Relaxed surfaces of PbMn2F6 (Pmn21)

Miller indices refer to the conventional cell with roughly a = 8.1 Å, b = 5.8 Å, c = 5.7 Å. A slab's termination, or an adsorbate's site, needn't be the most stable one. Unless it was free, the lattice is the bulk crystal's, which may come from another functional.

A (011) slab (36 F, 12 Mn and 6 Pb atoms), relaxed in r2SCAN+U with the first 18 atoms held:
54
Lattice="8.2202 0 0 0 8.2684 0 0 0 25.5972" pbc="T T F"
F 1.632 3.18 11.339
F 6.588 3.18 11.339
F 4.11 5.1 11.46
F 0 0.752 11.663
Mn 2.055 1.181 11.748
Mn 6.165 1.181 11.748
Mn 2.055 5.163 11.892
Mn 6.166 5.163 11.892
F 2.32 7.294 12.002
F 5.9 7.294 12.002
F 4.11 1.535 12.133
F 0 5.529 12.265
Pb 0 7.587 13.643
F 1.79 1.181 13.881
F 6.43 1.181 13.881
F 2.478 4.652 13.867
F 5.742 4.652 13.867
Pb 4.11 2.805 14.258
F 4.11 1.331 7.247
F 2.031 7.487 7.313
F 6.189 7.487 7.314
F 0 5.222 7.555
Mn 2.055 5.503 7.715
Mn 6.165 5.503 7.715
Mn 2.155 1.209 7.768
Mn 6.066 1.209 7.768
F 1.952 3.352 7.84
F 6.268 3.352 7.841
F 4.11 5.607 7.91
F 0 1.45 8.073
Pb 0 3.483 9.37
F 2.515 0.781 9.758
F 5.705 0.781 9.758
F 1.904 5.586 9.785
F 6.317 5.586 9.785
Pb 4.11 7.096 10.046
F 1.598 7.083 15.453
F 6.623 7.083 15.453
F 4.11 0.804 15.559
F 0 4.533 15.798
Mn 2.078 5.119 15.838
Mn 6.143 5.118 15.838
Mn 2.046 0.801 16.03
Mn 6.174 0.801 16.03
F 2.32 2.951 16.179
F 5.898 2.951 16.177
F 4.11 5.675 16.391
F 0 1.26 16.458
Pb 0.002 3.461 17.765
F 2.634 8.206 17.841
F 5.586 8.207 17.842
F 1.697 5.048 17.9
F 6.525 5.046 17.9
Pb 4.11 6.694 18.433

A (100) slab (48 F, 16 Mn and 8 Pb atoms), relaxed in r2SCAN+U:
72
Lattice="5.6946 0 0 0 11.9897 0 0 0 30.8605" pbc="T T F"
F 5.313 4.729 7.248
F 3.383 7.604 7.241
Pb 5.555 6.929 7.37
F 1.349 2.658 8.766
F 0.986 8.822 8.782
F 1.541 5.893 9.066
Mn 0.092 4.188 9.154
Mn 2.757 7.719 9.182
F 4.489 6.303 9.346
F 1.746 11.668 9.268
Mn 2.861 1.531 9.369
Mn 0.026 10.538 9.393
F 4.401 0.136 9.589
F 3.949 9.43 9.59
F 3.994 3.254 9.659
F 0.582 4.307 11.223
Pb 2.921 5.009 11.219
F 2.566 7.458 11.247
F 2.521 1.281 11.399
F 0.512 10.395 11.414
Pb 2.931 10.879 11.375
F 3.888 3.366 12.889
F 4.005 9.289 13.048
F 4.443 6.137 13.051
F 4.473 0.188 13.284
Mn 0.004 4.379 13.269
Mn 2.876 7.571 13.336
Mn 2.86 1.627 13.421
F 1.632 5.787 13.395
Mn 0.029 10.377 13.472
F 1.587 11.845 13.704
F 1.042 2.628 13.777
F 1.149 8.655 13.792
F 5.407 4.635 15.334
Pb 0.076 1.046 15.428
Pb 0.078 7.04 15.431
F 3.387 7.588 15.398
F 3.386 1.593 15.462
F 5.408 10.632 15.526
F 1.149 2.66 17.069
F 1.042 8.622 17.082
F 1.587 5.85 17.155
Mn 0.029 4.382 17.388
Mn 2.86 7.621 17.439
Mn 2.875 1.575 17.525
F 1.634 11.779 17.468
F 4.472 6.18 17.577
Mn 0.005 10.373 17.591
F 4.443 0.141 17.809
F 4.006 3.292 17.813
F 3.889 9.36 17.97
F 0.512 4.401 19.446
Pb 2.932 4.884 19.486
F 2.522 7.276 19.461
F 2.567 1.461 19.614
F 0.581 10.302 19.637
Pb 2.921 11.002 19.641
F 3.994 9.248 21.204
F 3.951 3.434 21.27
F 4.401 6.129 21.271
F 4.491 0.305 21.516
Mn 0.028 4.544 21.466
Mn 2.86 7.525 21.491
F 1.746 5.674 21.593
Mn 2.76 1.723 21.678
Mn 0.092 10.184 21.707
F 1.542 11.888 21.795
F 0.988 2.827 22.077
F 1.348 8.653 22.092
Pb 5.557 0.935 23.491
F 3.385 1.609 23.619
F 5.317 10.725 23.614

A (011) slab (36 F, 12 Mn and 6 Pb atoms), relaxed in r2SCAN+U with the first 18 atoms held:
54
Lattice="8.2202 0 0 0 8.2684 0 0 0 25.4287" pbc="T T F"
Pb 0 3.665 11.339
F 2.478 0.73 11.563
F 5.742 0.73 11.563
F 1.79 5.528 11.577
F 6.43 5.528 11.577
Pb 4.11 7.151 11.955
F 1.632 3.18 13.164
F 6.588 3.18 13.164
F 4.11 5.1 13.285
F 0 0.752 13.488
Mn 2.055 1.181 13.573
Mn 6.165 1.181 13.573
Mn 2.055 5.163 13.717
Mn 6.166 5.163 13.717
F 2.32 7.294 13.827
F 5.9 7.294 13.827
F 4.11 1.535 13.957
F 0 5.529 14.09
Pb 0.001 8.013 7.289
F 2.652 5.053 7.522
F 5.569 5.054 7.522
F 1.484 1.382 7.568
F 6.738 1.382 7.568
Pb 4.111 3.342 7.691
F 4.111 1.061 9.136
F 1.456 7.496 9.088
F 6.765 7.495 9.087
F 0.001 5.004 9.351
Mn 2.068 5.51 9.419
Mn 6.153 5.509 9.42
Mn 2.083 1.243 9.576
Mn 6.14 1.242 9.576
F 2.483 3.359 9.614
F 5.74 3.359 9.616
F 4.111 5.982 9.88
F 0.001 1.647 10.088
Pb 0 7.578 15.431
F 1.718 1.114 15.697
F 6.5 1.111 15.697
F 2.369 4.672 15.706
F 5.853 4.668 15.705
Pb 4.11 2.976 16.181
F 1.825 7.111 17.476
F 6.396 7.106 17.474
F 4.107 0.895 17.729
Mn 2.004 5.066 17.71
Mn 6.222 5.06 17.71
Mn 1.993 0.888 17.756
Mn 6.222 0.882 17.755
F 5.923 2.948 17.894
F 2.297 2.953 17.894
F 4.113 4.986 17.896
F 0.003 4.965 18.027
F 8.217 0.902 18.17

A (110) slab (36 F, 12 Mn and 6 Pb atoms), relaxed in r2SCAN+U with the first 26 atoms held:
54
Lattice="5.6946 0 0 0 10.174 0 0 0 28.9052" pbc="T T F"
Pb 0.118 0.62 11.67
F 1.574 8.648 11.766
F 1.107 2.886 12.008
F 0.549 5.913 11.953
F 3.397 0.94 12.109
F 3.954 3.967 12.054
F 4.421 8.379 12.296
Pb 2.965 6.234 12.392
Mn 0.027 4.248 13.157
Mn 2.874 9.459 13.326
F 1.107 0.249 13.931
F 2.517 7.649 14.334
F 4.421 5.486 14.405
F 1.574 4.899 14.5
F 5.364 2.736 14.572
F 3.954 10.136 14.974
Mn 0.027 0.927 15.579
Mn 2.874 6.137 15.748
Pb 0.118 4.152 16.513
F 1.574 2.007 16.61
F 0.549 9.446 16.797
F 1.107 6.419 16.852
F 3.954 7.499 16.897
F 3.397 4.472 16.952
F 4.421 1.737 17.139
Pb 2.965 9.766 17.236
F 2.605 5.123 7.13
F 3.201 1.807 7.392
Pb 1.524 3.216 7.776
F 3.042 8.668 7.986
Mn 2.771 6.701 8.386
Mn 3.556 0.285 8.792
F 0.927 6.787 9.115
F 2.378 4.075 9.581
F 1.85 1.215 9.682
F 4.556 1.844 9.848
F 5.079 9.395 9.783
F 3.866 6.642 10.101
Mn 5.676 7.581 10.716
Mn 2.911 2.623 10.962
Mn 0.064 7.763 17.942
Mn 2.829 2.804 18.189
F 1.019 3.741 18.807
F 2.229 0.99 19.121
F 1.71 8.539 19.057
F 4.698 9.17 19.226
F 5.225 6.311 19.322
F 3.777 3.594 19.79
Mn 0.711 10.097 20.117
Mn 5.62 3.678 20.523
F 0.198 1.713 20.927
Pb 4.371 7.166 21.128
F 0.355 8.574 21.515
F 5.452 5.257 21.775

A (010) slab (24 F, 8 Mn and 4 Pb atoms), relaxed in r2SCAN+U:
36
Lattice="5.6946 0 0 0 8.2202 0 0 0 26.1407" pbc="T T F"
F 4.006 1.716 7.282
F 4.006 6.504 7.281
Pb 5.392 0 7.836
Mn 2.872 2.114 8.897
F 2.479 4.11 8.866
Mn 2.873 6.106 8.897
F 3.606 0 9.212
F 0.979 1.598 9.503
F 0.979 6.622 9.503
F 4.043 2.467 10.54
F 4.043 5.753 10.54
Mn 0.17 2.047 11.423
F 0.662 4.11 11.419
Mn 0.17 6.173 11.423
F 5.62 0 11.67
Pb 3.013 4.11 12.079
F 1.796 1.934 12.825
F 1.796 6.286 12.824
F 4.643 2.176 13.316
F 4.643 6.044 13.316
Pb 0.166 0 14.062
F 2.773 4.11 14.471
F 3.509 0 14.722
Mn 3.017 2.063 14.718
Mn 3.017 6.157 14.718
F 1.196 1.643 15.601
F 1.196 6.577 15.6
F 3.826 2.512 16.638
F 3.827 5.708 16.638
F 0.759 4.11 16.929
Mn 0.025 1.996 17.243
Mn 0.025 6.224 17.243
F 5.327 0 17.274
Pb 2.544 4.11 18.304
F 1.159 2.394 18.859
F 1.159 5.826 18.859
